Relaxed structures: amorphous SiO2/HfO2 with an oxide layer of 75% Ag and 25% Eu

Each slab has the added oxide between SiO2 below and HfO2 above. Learned potentials melted, quenched and relaxed it. DFT then relaxed only its middle, for up to 12 steps.

A slab (Ag6Eu2Hf24O102Si24), relaxed in r2SCAN:
158
Lattice="10.5 0 0 0 10.5 0 0 0 29" pbc="T T F"
O 2.559 4.74 5.393
O 4.433 6.752 5.407
O 5.259 4.156 5.463
O 10.474 4.151 5.73
Si 4.066 5.213 5.841
O 2.59 8.597 5.84
O 5.955 1.586 5.948
O 5.133 9.379 5.903
O 7.864 3.404 6.141
O 10.284 9.016 6.118
Si 4.122 8.143 6.246
Si 6.244 3.152 6.327
Si 1.242 4.993 6.345
O 0.971 6.608 6.376
O 7.634 10.082 6.404
Si 1.165 8.214 6.547
Si 6.064 0.06 6.561
Si 9.262 3.897 6.805
Si 8.955 9.348 7.044
O 3.843 5.244 7.44
O 9.126 5.378 7.447
O 8.441 7.936 7.617
O 4.256 7.725 7.844
O 5.896 3.523 7.873
O 1.379 4.453 7.897
O 9.848 2.943 8.02
O 5.434 0.229 8.061
O 1.408 8.662 8.081
O 6.817 6.023 8.221
Si 8.358 6.497 8.297
O 9.446 10.3 8.258
Si 3.867 6.323 8.634
Si 6.134 4.733 8.935
Si 0.545 3.571 8.994
O 2.489 6.564 9.33
Si 1.608 7.898 9.542
O 1.494 2.506 9.642
O 4.901 5.59 9.629
Si 5.955 10.434 9.575
O 7.415 9.792 9.657
O 8.665 6.362 9.865
Si 8.979 10.207 9.885
O 3.122 0.707 10.033
O 6.656 3.874 10.218
O 10.426 4.457 10.204
O 4.939 9.351 10.233
O 5.983 1.314 10.41
O 4.065 3.105 10.395
O 0.5 7.108 10.424
Si 2.759 2.173 10.562
O 2.336 8.838 10.614
Si 9.96 5.932 10.732
O 9.82 9.189 10.737
Si 3.536 9.872 10.821
Si 5.584 2.791 10.917
O 8.949 1.002 10.987
Ag 8.591 3.421 11.393
O 2.27 2.281 12.099
O 9.688 5.948 12.298
O 3.749 10.326 12.327
O 5.737 2.964 12.468
Si 9.076 0.846 12.679
Eu 10.202 8.23 12.75
O 0.226 0.887 13
O 8.296 2.155 13.267
Si 1.541 1.718 13.413
O 8.643 9.969 13.409
O 1.719 8.04 13.527
Ag 9.721 4.108 13.932
Si 4.047 10.49 13.898
O 5.385 0.773 14.274
O 2.674 0.903 14.346
Hf 6.275 2.611 14.363
Ag 7.681 6.056 14.412
O 4.077 8.973 14.447
O 1.175 2.921 14.463
Si 2.925 7.78 14.525
O 3.621 6.316 14.562
O 9.134 7.54 14.643
O 6.201 4.694 14.651
O 4.398 3.122 15.3
Eu 7.958 9.219 15.735
Hf 4.668 5.158 15.841
O 7.517 2.384 15.876
Hf 2.588 2.796 15.941
Ag 9.965 6.07 15.956
O 2.381 8.068 16.071
Ag 1.01 9.871 16.641
O 4.819 7.057 16.84
O 2.818 4.5 16.922
O 9.289 10.298 17.024
O 6.621 10.351 17.116
O 2.284 1.399 17.222
Si 3.465 7.899 17.321
O 7.943 7.358 17.429
O 5.777 4.774 17.587
Hf 7.594 1.661 17.672
O 9.671 5.003 17.782
O 3.86 9.374 17.8
O 2.636 6.912 18.303
O 5.733 1.885 18.398
O 9.559 1.89 18.371
Hf 6.289 6.7 18.364
O 10.201 8.497 18.782
Hf 5.523 10.184 18.81
Hf 9.42 6.729 18.86
O 7.673 3.303 19.142
Hf 2.534 5 19.073
Hf 9.581 10.372 19.066
Hf 2.439 1.684 19.174
O 1.186 3.322 19.177
O 3.691 3.251 19.216
O 5.818 8.307 19.184
Hf 5.669 3.702 19.301
Hf 9.683 3.666 19.265
Ag 1.909 8.661 19.537
O 7.681 0.301 19.569
O 4.443 5.608 19.701
O 0.604 5.801 19.742
O 7.733 6.037 19.712
O 0.828 0.57 19.772
O 4.012 0.598 19.806
O 2.458 4.479 21.352
O 5.959 4.48 21.352
O 9.46 4.479 21.351
O 2.459 9.728 21.353
O 5.958 9.729 21.353
O 9.461 9.729 21.354
O 2.459 1.754 21.545
O 5.959 1.755 21.548
O 9.457 1.755 21.545
O 2.458 7.006 21.544
O 5.959 7.006 21.547
O 9.459 7.005 21.545
Hf 0.707 0.639 21.835
Hf 4.208 0.639 21.836
Hf 7.708 0.64 21.837
Hf 0.708 5.89 21.834
Hf 4.208 5.891 21.834
Hf 7.708 5.891 21.834
Hf 2.459 3.225 22.935
Hf 5.959 3.226 22.935
Hf 9.459 3.226 22.935
Hf 2.459 8.475 22.936
Hf 5.96 8.476 22.937
Hf 9.46 8.475 22.937
O 0.708 4.52 23.308
O 4.208 4.52 23.308
O 7.71 4.519 23.308
O 0.71 9.77 23.311
O 4.209 9.769 23.311
O 7.708 9.768 23.31
O 0.708 2.079 23.358
O 4.209 2.079 23.361
O 7.708 2.078 23.363
O 0.709 7.327 23.36
O 4.208 7.328 23.36
O 7.709 7.327 23.362

A slab (Ag6Eu2Hf24O102Si24), relaxed in r2SCAN:
158
Lattice="10.5 0 0 0 10.5 0 0 0 29" pbc="T T F"
O 8.712 0.802 5.401
O 0.924 1.578 5.515
O 3.571 0.845 5.567
O 9.361 3.34 5.643
O 3.072 6.178 5.556
O 2.744 3.464 5.656
O 8.337 8.736 5.842
O 6.132 10.405 5.799
Si 9.87 1.815 5.98
O 0.664 5.128 5.964
O 4.128 8.732 6.026
Si 2.43 1.911 6.084
O 8.807 6.131 6.052
Si 7.721 10.218 6.144
Si 2.249 4.91 6.205
Si 4.583 10.281 6.325
Si 9.651 4.77 6.386
Si 3.612 7.319 6.612
Si 8.448 7.494 6.882
O 4.711 6.505 7.491
O 9.931 1.533 7.584
O 7.008 7.413 7.576
O 2.352 7.602 7.622
O 2.51 1.845 7.711
O 2.392 4.998 7.83
O 7.852 10.403 7.756
O 4.439 0.126 7.928
O 9.295 4.494 7.959
O 9.434 7.773 8.16
O 7.606 2.42 8.252
O 6.715 4.896 8.341
Si 8.604 1.15 8.437
Si 6.062 6.389 8.351
Si 3.667 1.329 8.73
Si 7.96 3.932 8.711
Si 2.115 6.365 8.661
O 4.771 2.489 9.106
O 0.679 6.426 9.381
Si 10.028 7.527 9.653
O 3.141 6.417 9.907
O 5.912 6.727 9.931
O 8.821 0.921 10.002
O 3.014 0.824 10.088
O 8.312 3.984 10.278
O 0.171 8.884 10.288
O 3.033 3.862 10.404
Si 4.518 3.175 10.556
O 0.376 3.742 10.802
O 9.051 6.957 10.819
O 5.664 4.235 10.917
Si 5.823 5.815 11.274
O 1.04 0.667 11.401
Si 9.387 3.701 11.438
Si 1.826 3.903 11.476
Si 3.064 6.499 11.507
Si 8.37 0.925 11.58
Si 2.612 1.224 11.64
Si 0.194 9.835 11.597
O 4.295 2.098 11.764
O 2.759 8.034 11.798
O 6.858 0.734 11.965
O 4.502 6.169 12.134
O 8.997 2.328 12.201
O 1.976 5.409 12.179
O 7.056 6.096 12.241
O 9.219 10.159 12.157
Si 8.647 6.401 12.316
O 2.043 2.622 12.438
O 9.337 4.914 12.518
O 3.203 0.047 12.672
Si 2.561 9.062 13.009
O 0.911 9.181 12.955
Eu 5.376 1.069 13.523
O 8.971 7.284 13.597
Ag 0.857 5.021 14.315
O 3.106 8.56 14.386
Ag 0.064 0.071 14.579
Ag 0 7.655 14.991
O 6.61 1.634 15.217
O 4.442 0.27 15.359
Ag 7.874 6.494 15.59
Eu 8.373 2.93 15.935
Ag 8.487 9.37 15.933
O 10.331 4.294 15.978
O 9.602 1.056 16.137
Hf 2.937 9.614 16.131
O 6.84 4.718 16.315
O 1.7 0.529 16.392
O 1.404 8.182 16.444
Hf 5.712 0.895 16.925
Ag 5.969 7.821 17.391
O 7.044 9.967 17.453
O 4.431 2.523 17.643
O 4.262 9.738 17.622
O 6.932 2.434 17.707
O 4.661 5.998 17.773
O 9.541 6.265 17.789
Hf 0.341 1.072 17.878
O 9.48 2.757 17.926
Hf 5.708 4.23 17.854
Hf 0.234 4.443 17.947
O 9.978 9.575 18.031
Hf 0.476 7.743 18.197
O 1.524 2.921 18.305
O 1.635 5.823 18.397
O 2.052 0.582 19.063
O 2.164 8.133 19.142
Hf 3.224 2.398 19.274
O 7.124 4.525 19.273
Hf 3.406 6.289 19.291
O 7.362 7.879 19.251
Hf 8.304 9.683 19.323
Hf 8.165 2.497 19.44
Hf 8.363 6.196 19.451
Hf 3.446 9.662 19.466
O 7.238 0.793 19.7
O 4.161 4.308 19.699
O 9.747 0.989 19.759
O 9.75 4.5 19.82
O 4.468 0.903 19.889
O 9.82 7.789 19.914
O 4.521 7.892 19.899
O 3.299 2.631 21.479
O 8.554 2.649 21.478
O 3.305 6.12 21.485
O 8.557 6.149 21.477
O 3.298 9.644 21.488
O 8.551 9.638 21.486
O 0.576 2.642 21.68
O 5.828 2.64 21.666
O 0.584 6.143 21.677
O 5.83 6.137 21.668
O 0.577 9.64 21.693
O 5.823 9.641 21.682
Hf 4.707 0.892 21.968
Hf 9.964 0.892 21.971
Hf 4.708 4.387 21.962
Hf 9.964 4.395 21.964
Hf 4.715 7.886 21.966
Hf 9.964 7.89 21.976
Hf 2.048 2.638 23.067
Hf 7.292 2.644 23.059
Hf 2.047 6.134 23.069
Hf 7.298 6.14 23.059
Hf 2.049 9.638 23.076
Hf 7.295 9.642 23.067
O 3.338 0.891 23.445
O 8.584 0.899 23.433
O 3.337 4.378 23.439
O 8.584 4.399 23.429
O 3.339 7.882 23.433
O 8.587 7.891 23.442
O 0.897 0.893 23.501
O 6.145 0.897 23.492
O 0.894 4.393 23.497
O 6.143 4.391 23.488
O 0.899 7.885 23.506
O 6.148 7.888 23.49

A slab (Ag6Eu2Hf24O102Si24), relaxed in r2SCAN:
158
Lattice="10.5 0 0 0 10.5 0 0 0 29" pbc="T T F"
O 4.519 5.859 5.397
O 6.736 7.377 5.536
O 4.384 8.617 5.499
O 4.951 3.143 5.732
O 5.227 0.574 5.934
O 8.844 5.83 5.875
Si 5.155 7.275 5.92
O 8.979 3.137 6.073
O 2.621 10.382 6.186
O 0.638 4.596 6.331
Si 4.517 4.554 6.388
Si 4.161 9.939 6.405
Si 8.043 7.101 6.471
O 9.036 8.365 6.533
O 8.569 0.456 6.58
O 1.422 2.11 6.641
Si 9.541 4.578 6.59
Si 5.426 1.963 6.749
Si 8.461 1.982 7.095
O 3.075 4.313 7.082
Si 1.598 0.597 7.222
Si 1.624 3.633 7.195
O 6.899 2.22 7.314
Si 9.264 9.726 7.37
O 0.322 10.137 7.414
O 5.689 4.797 7.495
O 5.017 7.252 7.547
O 7.51 6.721 7.969
O 4.37 9.854 8.045
O 4.508 1.939 8.103
O 9.303 4.631 8.224
Si 6.006 6.187 8.267
O 9.339 2.092 8.477
O 2.257 0.732 8.7
O 1.1 3.578 8.748
O 8.564 9.489 8.837
Si 3.866 0.668 8.886
Si 10.008 3.449 9.109
O 5.799 6.011 9.85
Ag 3.3 3.372 10.047
O 4.516 0.617 10.338
O 6.914 2.028 10.464
Si 8.482 9.79 10.477
O 9.464 3.372 10.61
O 6.865 9.939 10.811
O 9.084 0.753 11.008
Si 5.992 0.797 11.05
Si 8.379 2.237 11.246
O 9.244 8.613 11.235
O 1.966 2.21 11.432
Si 5.741 6.277 11.443
O 1.232 7.735 11.41
Ag 3.024 8.848 11.826
O 4.21 6.771 11.857
O 6.957 7.122 12.013
O 2.781 4.53 12.213
Ag 1.18 0.431 12.28
O 5.491 4.869 12.339
Si 10.427 8.035 12.273
O 5.573 1.142 12.542
Ag 9.947 4.815 12.482
O 8.1 2.835 12.675
Si 2.185 3.059 12.79
Si 3.943 5.448 12.847
O 9.987 6.831 13.282
O 0.217 9.3 13.335
O 3.459 2.459 13.619
O 0.87 3.296 13.649
Si 7.084 7.698 13.605
O 5.621 8.4 13.759
O 8.165 8.852 13.846
Si 4.694 1.456 13.884
Eu 6.882 4.006 14.208
O 4.126 0.018 14.353
O 3.912 5.593 14.414
O 7.309 6.379 14.517
Ag 1.99 8.742 14.477
O 0.45 0.899 14.836
Hf 9.368 10.16 14.838
O 5.707 2.19 14.889
O 8.821 4.233 14.907
Si 4.978 9.246 15.001
O 8.368 1.346 15.222
Hf 10.123 2.747 15.295
Eu 9.503 6.251 15.545
O 3.79 8.295 15.547
O 6.144 9.858 15.914
O 0.461 4.514 16.121
Hf 3.566 6.303 16.336
O 9.564 9.265 16.522
Hf 6.708 1.179 16.626
Ag 1.625 10.489 16.551
O 1.996 7.2 17.085
O 10.072 2.255 17.201
O 7.069 3.249 17.17
O 2.99 4.594 17.267
O 5.197 6.655 17.297
O 4.946 1.435 17.371
O 9.06 7.051 17.628
O 2.096 2.148 17.695
Hf 3.982 2.958 18.043
Hf 0.892 3.924 17.955
O 7.9 0.405 18.104
Hf 9.017 9.126 18.46
Si 6.845 3.94 18.642
O 9.416 4.16 18.591
O 2.169 9.635 18.617
O 5.265 4.362 18.793
Hf 9.139 1.917 18.962
O 0.9 5.675 18.992
Hf 1.939 7.611 18.991
O 10.259 0.163 19.097
O 7.357 5.425 19.139
Hf 5.727 6.751 19.183
Hf 1.793 0.961 19.345
Hf 9.373 6.029 19.285
O 7.308 8.042 19.515
O 3.859 7.561 19.629
O 10.474 8.006 19.624
O 0.463 2.56 19.717
O 7.358 2.782 19.676
O 3.481 2.315 19.771
O 2.017 1.354 21.348
O 5.509 1.351 21.349
O 2.013 6.61 21.323
O 5.507 6.605 21.328
O 9.005 6.606 21.324
O 9.004 1.351 21.35
O 2.014 3.88 21.533
O 5.509 3.878 21.544
O 9.01 3.877 21.539
O 2.016 9.137 21.521
O 5.519 9.135 21.524
O 9.014 9.135 21.522
Hf 0.262 2.765 21.831
Hf 3.761 2.762 21.835
Hf 7.259 2.764 21.837
Hf 0.264 8.02 21.802
Hf 3.765 8.018 21.803
Hf 7.264 8.017 21.806
Hf 2.017 0.096 22.926
Hf 5.516 0.096 22.928
Hf 9.014 0.096 22.927
Hf 2.013 5.358 22.912
Hf 5.509 5.358 22.919
Hf 9.011 5.358 22.914
O 0.263 1.391 23.301
O 3.763 1.39 23.31
O 7.258 1.392 23.311
O 0.263 4.21 23.348
O 0.261 6.65 23.273
O 3.759 6.65 23.281
O 7.258 6.65 23.282
O 0.266 9.448 23.34
O 3.767 9.446 23.34
O 7.268 9.447 23.345
O 3.758 4.208 23.356
O 7.261 4.21 23.354

A slab (Ag6Eu2Hf24O102Si24), relaxed in r2SCAN:
158
Lattice="10.5 0 0 0 10.5 0 0 0 29" pbc="T T F"
O 7.79 6.24 5.428
O 10.41 6.859 5.418
O 4.939 6.402 5.48
O 6.233 4.165 5.653
O 9.533 4.225 5.758
O 2.525 7.428 5.803
O 0.733 9.463 5.789
O 2.498 0.951 5.968
O 7.831 2.153 6.05
Si 6.339 5.727 5.983
Si 9.263 5.832 6.011
O 10.414 1.648 6.075
Si 0.988 7.881 6.138
O 5.089 1.95 6.212
Si 1.001 0.464 6.416
Si 6.422 2.822 6.521
Si 9.294 2.764 6.484
Si 3.802 6.824 6.595
Si 3.625 1.691 6.88
O 2.949 3.075 7.366
O 3.467 5.588 7.628
O 6.349 5.993 7.59
O 9.305 6.053 7.635
O 4.55 7.909 7.56
O 0.857 7.606 7.741
O 0.977 0.293 8.022
O 1.061 4.887 7.978
O 3.947 0.714 8.113
O 9.174 3.035 8.108
O 6.599 3.22 8.108
O 7.126 8.416 8.065
Si 2.572 4.368 8.241
Si 5.906 7.375 8.295
Si 0.24 6.236 8.371
O 9.079 9.995 8.753
O 6.504 0.295 8.858
Si 7.905 3.385 9.085
Si 7.565 9.588 9.084
Si 4.969 0.548 9.328
Si 0.05 10.427 9.274
O 2.691 3.966 9.82
O 8.044 4.832 9.878
O 5.657 7.187 9.879
O 0.298 6.407 9.954
O 10.375 1.217 10.219
O 0.774 9.283 10.161
O 4.466 9.784 10.207
O 4.869 1.852 10.275
O 7.808 2.325 10.302
O 7.425 9.017 10.611
Si 6.426 7.841 11.151
Si 2.371 3.759 11.425
Si 8.129 5.303 11.459
Si 0.513 6.198 11.546
Si 1.135 9.132 11.734
Si 0.107 1.467 11.799
O 1.231 2.641 11.818
O 7.28 6.639 11.802
Si 4.18 9.578 11.798
Si 4.776 1.952 11.897
Si 7.737 2.505 11.913
O 1.78 5.225 11.872
O 9.64 5.489 12
O 2.717 8.97 12.009
O 3.763 3.222 12.136
O 0.58 7.68 12.219
O 5.356 8.492 12.214
O 7.583 4.062 12.322
O 0.582 0.016 12.442
O 6.321 1.919 12.425
O 4.195 0.544 12.49
O 9.157 1.882 12.468
Ag 9.915 4.077 14.563
Ag 6.102 7.769 14.624
O 1.566 3.939 14.933
Ag 1.972 8.525 15
O 8.313 8.225 15.124
Ag 7.449 10.191 15.062
O 6.117 1.322 15.229
O 8.103 5.127 15.233
O 4.16 9.127 15.154
Ag 7.109 3.223 15.272
O 3.573 6.48 15.301
O 0.422 6.816 15.44
Ag 10.043 9.731 15.719
Hf 9.034 6.631 16.009
Hf 2.013 5.661 16.076
Hf 4.78 0.267 16.217
O 0.08 1.198 16.45
Hf 1.418 2.684 16.496
O 3.118 1.444 16.616
Hf 4.265 7.69 16.827
O 0.02 4.153 17.127
O 5.838 9.104 17.077
O 5.731 6.305 17.217
O 2.727 4.221 17.273
O 3.152 9.521 17.614
O 2.507 6.971 17.663
O 9.196 6.337 18.005
O 9.486 9.228 17.998
O 5.46 0.859 18.051
Eu 9.898 0.851 18.583
O 1.46 2.291 18.61
O 8.57 2.69 18.649
Hf 3.002 0.899 18.663
Hf 9.552 4.424 18.829
Hf 5.988 6.255 19.125
O 4.589 7.802 19.101
Hf 5.989 9.486 19.054
Hf 2.692 3.997 19.231
O 7.272 7.853 19.336
Hf 9.37 7.905 19.333
Hf 2.466 8.429 19.267
Eu 6.432 2.345 19.434
O 4.002 2.492 19.391
O 1.338 10.309 19.525
O 7.571 0.189 19.719
O 0.815 4.793 19.735
O 7.6 5.021 19.671
O 4.337 5.142 19.725
O 0.762 7.594 19.675
O 4.191 10.188 19.845
O 2.536 3.745 21.342
O 6.034 3.744 21.342
O 9.535 3.745 21.343
O 2.533 8.995 21.343
O 6.035 8.995 21.345
O 9.535 8.995 21.345
O 2.536 1.02 21.538
O 6.037 1.019 21.538
O 9.535 1.019 21.542
O 2.538 6.27 21.535
O 6.035 6.269 21.538
O 9.536 6.268 21.542
Hf 0.787 5.156 21.826
Hf 4.286 5.155 21.827
Hf 7.784 5.156 21.827
Hf 0.786 10.405 21.83
Hf 4.285 10.407 21.827
Hf 7.785 10.406 21.832
Hf 2.537 2.492 22.925
Hf 6.036 2.49 22.925
Hf 9.535 2.491 22.927
Hf 2.537 7.74 22.925
Hf 6.035 7.74 22.928
Hf 9.537 7.74 22.928
O 0.786 3.782 23.296
O 4.285 3.784 23.298
O 7.781 3.783 23.297
O 0.786 9.03 23.3
O 4.282 9.034 23.297
O 7.785 9.033 23.303
O 0.786 1.343 23.352
O 4.287 1.344 23.352
O 7.785 1.343 23.356
O 0.789 6.591 23.351
O 4.286 6.593 23.354
O 7.784 6.594 23.352

A slab (Ag6Eu2Hf24O102Si24), relaxed in r2SCAN:
158
Lattice="10.5 0 0 0 10.5 0 0 0 29" pbc="T T F"
O 8.519 3.264 5.445
O 7.074 5.351 5.374
O 4.987 6.878 5.534
O 9.658 9.838 5.566
O 0.181 1.954 5.714
O 0.359 4.674 5.726
O 10.15 7.222 5.737
O 5.812 2.971 5.812
O 3.707 4.437 5.849
O 2.232 6.563 5.804
O 7.643 7.976 5.815
Si 7.146 3.866 6.043
Si 6.57 6.749 6.025
Si 9.993 3.36 6.137
Si 3.713 6.039 6.197
Si 9.18 8.419 6.242
Si 0.732 6.16 6.306
Si 0.029 0.477 6.365
O 3.584 1.677 6.457
Si 4.358 3.107 6.546
O 1.559 10.446 6.574
Si 2.772 0.63 7.416
O 6.54 6.491 7.613
O 9.819 3.483 7.748
O 7.267 3.893 7.667
O 9.779 0.637 7.81
O 3.912 6.239 7.801
O 0.684 6.24 7.936
O 9.44 8.628 7.861
O 3.672 9.899 8.017
O 4.418 3.445 8.116
O 2.139 1.494 8.644
Si 8.556 4.02 8.622
Si 5.299 6.483 8.625
O 8.817 5.601 8.945
Si 9.726 9.904 8.886
Si 10.228 6.412 9.246
O 5.153 7.964 9.278
Si 3.968 9.075 9.448
Si 4.854 3.717 9.631
O 5.57 5.211 9.636
O 0.555 10.219 9.783
O 8.421 10.225 9.797
Si 1.274 1.198 9.994
O 8.362 3.227 10.003
O 9.714 7.791 10.049
O 5.561 2.337 10.203
O 2.756 8.177 10.166
O 0.299 2.455 10.279
O 0.913 6.032 10.327
O 4.506 10.277 10.387
O 3.558 3.952 10.563
Si 5.298 0.989 11.119
Si 9.457 2.79 11.127
Si 1.911 7.094 11.094
O 2.14 1.041 11.335
Si 8.249 0.048 11.377
O 6.682 0.328 11.654
Si 9.777 7.919 11.694
O 9.015 1.4 11.828
O 2.847 6.081 11.965
Si 3.425 4.538 12.068
O 0.884 7.973 12.053
O 8.932 9.25 12.136
O 9.629 3.971 12.198
O 9.094 6.614 12.337
O 4.408 1.469 12.4
Si 2.799 1.69 12.664
O 2.482 3.342 12.739
O 4.774 4.606 12.949
Si 9.428 5.256 13.206
O 2.274 1.069 14.024
O 0.326 5.522 13.98
Ag 5.642 3.008 14.127
O 8.147 4.979 14.163
Ag 4.238 5.977 14.473
Ag 1.362 3.645 14.746
O 9.218 0.561 14.85
Ag 8.918 8.892 14.974
O 6.263 1.284 15.226
Eu 0.84 0.617 15.649
O 3.274 7.5 15.59
Eu 1.068 6.769 15.714
O 9.183 6.925 15.858
O 6.305 6.956 15.93
Hf 7.797 5.585 16.017
Hf 7.951 1.301 16.134
O 0.746 8.883 16.242
O 8.043 3.279 16.35
O 0.473 2.686 16.459
Ag 4.652 1.863 16.574
Hf 4.794 7.89 16.755
O 1.524 5.41 17.498
Ag 7.746 8.746 17.501
O 9.374 0.14 17.558
O 5.458 9.599 17.587
O 1.899 0.3 17.735
O 6.222 4.832 17.655
O 8.977 5.096 17.84
Hf 0.358 3.791 18.073
Hf 0.671 9.17 18.216
O 7.118 1.547 18.252
Hf 7.571 3.513 18.313
O 4.27 6.859 18.299
O 4.305 1.796 18.74
O 9.694 7.956 18.779
O 1.947 7.912 18.936
O 9.345 2.709 19.041
O 1.703 2.916 19.117
Hf 5.546 0.276 19.205
O 7.121 7.164 19.209
Hf 5.647 5.842 19.349
Hf 2.244 6.051 19.323
Hf 9.007 0.778 19.419
Hf 2.488 1.159 19.399
Hf 8.947 6.35 19.487
O 0.348 5.245 19.847
O 0.345 10.437 19.876
O 7.376 4.695 19.977
O 3.862 4.992 19.966
O 3.839 10.117 19.98
O 7.392 10.187 19.96
O 2.113 0.908 21.564
O 5.619 0.905 21.564
O 9.116 0.908 21.567
O 2.113 6.159 21.566
O 5.618 6.155 21.561
O 9.119 6.156 21.561
O 2.117 3.629 21.76
O 5.617 3.627 21.754
O 9.117 3.628 21.763
O 2.116 8.88 21.763
O 5.617 8.877 21.757
O 9.116 8.879 21.758
Hf 0.367 4.744 22.049
Hf 3.867 4.743 22.045
Hf 7.367 4.742 22.044
Hf 0.365 9.995 22.049
Hf 3.867 9.992 22.046
Hf 7.367 9.994 22.048
Hf 2.116 2.156 23.149
Hf 5.616 2.157 23.147
Hf 5.617 7.405 23.147
Hf 9.116 7.406 23.147
Hf 9.116 2.156 23.153
Hf 2.115 7.407 23.151
O 0.366 0.862 23.524
O 3.866 0.86 23.518
O 7.367 0.862 23.523
O 0.364 6.111 23.524
O 3.868 6.109 23.519
O 7.368 6.111 23.517
O 0.367 3.305 23.577
O 3.868 3.302 23.572
O 7.363 3.304 23.574
O 0.363 8.554 23.575
O 3.867 8.551 23.573
O 7.365 8.553 23.574

A slab (Ag6Eu2Hf24O102Si24), relaxed in r2SCAN:
158
Lattice="10.5 0 0 0 10.5 0 0 0 29" pbc="T T F"
O 1.726 0.815 5.479
O 8.563 4.352 5.533
O 8.873 7.211 5.612
O 9.904 9.843 5.6
O 4.494 1.259 5.678
O 7.326 1.817 5.803
O 9.898 2.016 5.837
O 2.766 3.223 5.86
Si 0.227 0.651 6.141
O 5.592 3.574 6.084
O 6.58 5.995 6.141
Si 2.967 1.622 6.171
Si 8.563 2.838 6.218
Si 8.208 5.837 6.189
Si 5.797 2.002 6.346
O 1.761 5.754 6.365
Si 9.53 8.482 6.428
Si 2.728 4.519 6.814
Si 5.654 4.928 6.949
O 0.451 7.987 6.982
O 4.114 5.325 7.075
Si 1.43 6.865 7.516
O 8.553 8.902 7.641
O 0.432 0.506 7.757
O 2.876 1.287 7.765
O 8.455 3.114 7.832
O 8.64 5.703 7.759
O 5.712 1.647 7.917
O 4.418 9.779 8.04
O 2.737 7.598 8.146
O 2.188 3.916 8.229
O 6.353 4.644 8.396
Si 7.969 4.474 8.606
Si 1.719 0.686 8.74
O 0.811 6.047 8.768
Si 3.373 8.861 8.847
Si 5.345 0.366 8.85
Si 8.082 9.222 9.138
O 6.681 10.021 9.059
O 2.148 9.783 9.367
Si 1.811 4.932 9.516
O 1.375 1.739 9.872
O 7.59 7.896 10.045
O 9.31 9.901 9.963
O 8.444 4.303 10.111
O 3.138 5.753 10.109
O 4.166 8.283 10.098
O 4.682 0.738 10.302
O 1.211 4.166 10.756
Si 3.918 6.909 10.9
O 5.441 6.54 11.245
O 0.253 8.036 11.29
Si 10.151 9.53 11.309
Si 6.897 7.234 11.367
Si 1.385 1.539 11.457
O 0.831 0.046 11.691
Si 8.522 4.665 11.677
Si 4.323 0.854 11.916
O 7.707 5.99 11.923
O 2.903 1.716 12.054
O 9.983 5.174 12.164
O 3.13 7.415 12.25
O 0.464 2.524 12.306
Si 0.761 4.16 12.485
O 8.002 3.454 12.601
O 9.086 9.728 12.55
O 3.84 9.924 12.57
Ag 7.52 0.877 12.672
O 7 8.229 12.662
O 5.449 1.569 12.781
O 1.882 5.355 12.802
Hf 0.777 7.052 12.893
Si 3.281 8.632 13.38
Si 8.358 8.572 13.522
Ag 3.622 4.341 13.678
O 9.538 7.477 13.765
O 1.705 8.575 13.871
O 0.465 4.015 14.18
Ag 2.017 1.939 14.416
Hf 7.125 3.532 14.385
O 5.681 4.792 14.35
O 4.274 8.273 14.586
Ag 5.79 10.155 14.803
O 8.03 9.275 14.9
O 10.269 1.477 15.197
O 7.115 1.784 15.28
O 8.393 4.452 15.583
Eu 4.935 6.409 15.689
Eu 10.058 9.974 15.751
Hf 10.321 3.369 15.902
O 3.386 4.978 16.017
O 1.669 2.645 16.683
O 1.565 9.923 16.971
Hf 7.332 1.382 17.223
O 5.96 10.413 17.168
O 0.41 4.771 17.258
O 6.501 6.137 17.262
O 8.831 0.082 17.422
O 8.883 2.869 17.465
O 6.362 3.254 17.475
Hf 2.46 4.452 17.625
O 1.919 6.687 17.569
Hf 7.935 4.749 17.651
Hf 2.253 1.155 17.98
Hf 2.509 8.496 18.035
O 4.45 7.884 18.057
O 3.582 2.633 18.313
O 9.009 6.113 18.568
O 3.53 10.236 18.724
O 4.231 5.051 18.796
Hf 0.408 6.287 18.963
Hf 5.617 6.536 19.047
Hf 5.467 9.901 18.976
Hf 5.261 3.268 19.111
Ag 9.875 2.762 19.272
Ag 9.679 10.232 19.292
O 6.357 1.288 19.376
O 6.735 4.774 19.548
O 1.301 8.166 19.543
O 1.306 1.299 19.572
O 1.513 4.796 19.583
O 6.546 8.297 19.587
O 0.123 3.022 21.202
O 5.372 3.022 21.208
O 0.121 6.523 21.203
O 5.37 6.524 21.208
O 0.12 10.021 21.203
O 5.369 10.023 21.209
O 2.651 3.023 21.402
O 7.9 3.023 21.405
O 2.649 6.522 21.402
O 7.898 6.526 21.406
O 2.648 10.023 21.403
O 7.897 10.024 21.406
Hf 1.537 1.273 21.686
Hf 6.786 1.274 21.694
Hf 1.538 4.771 21.687
Hf 6.788 4.774 21.692
Hf 1.536 8.272 21.687
Hf 6.784 8.274 21.695
Hf 4.123 3.022 22.792
Hf 9.375 3.023 22.79
Hf 4.121 6.521 22.793
Hf 9.374 6.523 22.79
Hf 4.12 10.022 22.793
Hf 9.373 10.023 22.79
O 0.168 1.274 23.158
O 2.976 1.274 23.215
O 5.417 1.272 23.165
O 8.228 1.274 23.218
O 0.169 4.771 23.158
O 2.977 4.773 23.216
O 5.418 4.772 23.163
O 8.229 4.775 23.218
O 0.168 8.273 23.161
O 2.976 8.273 23.214
O 5.416 8.273 23.168
O 8.229 8.275 23.219
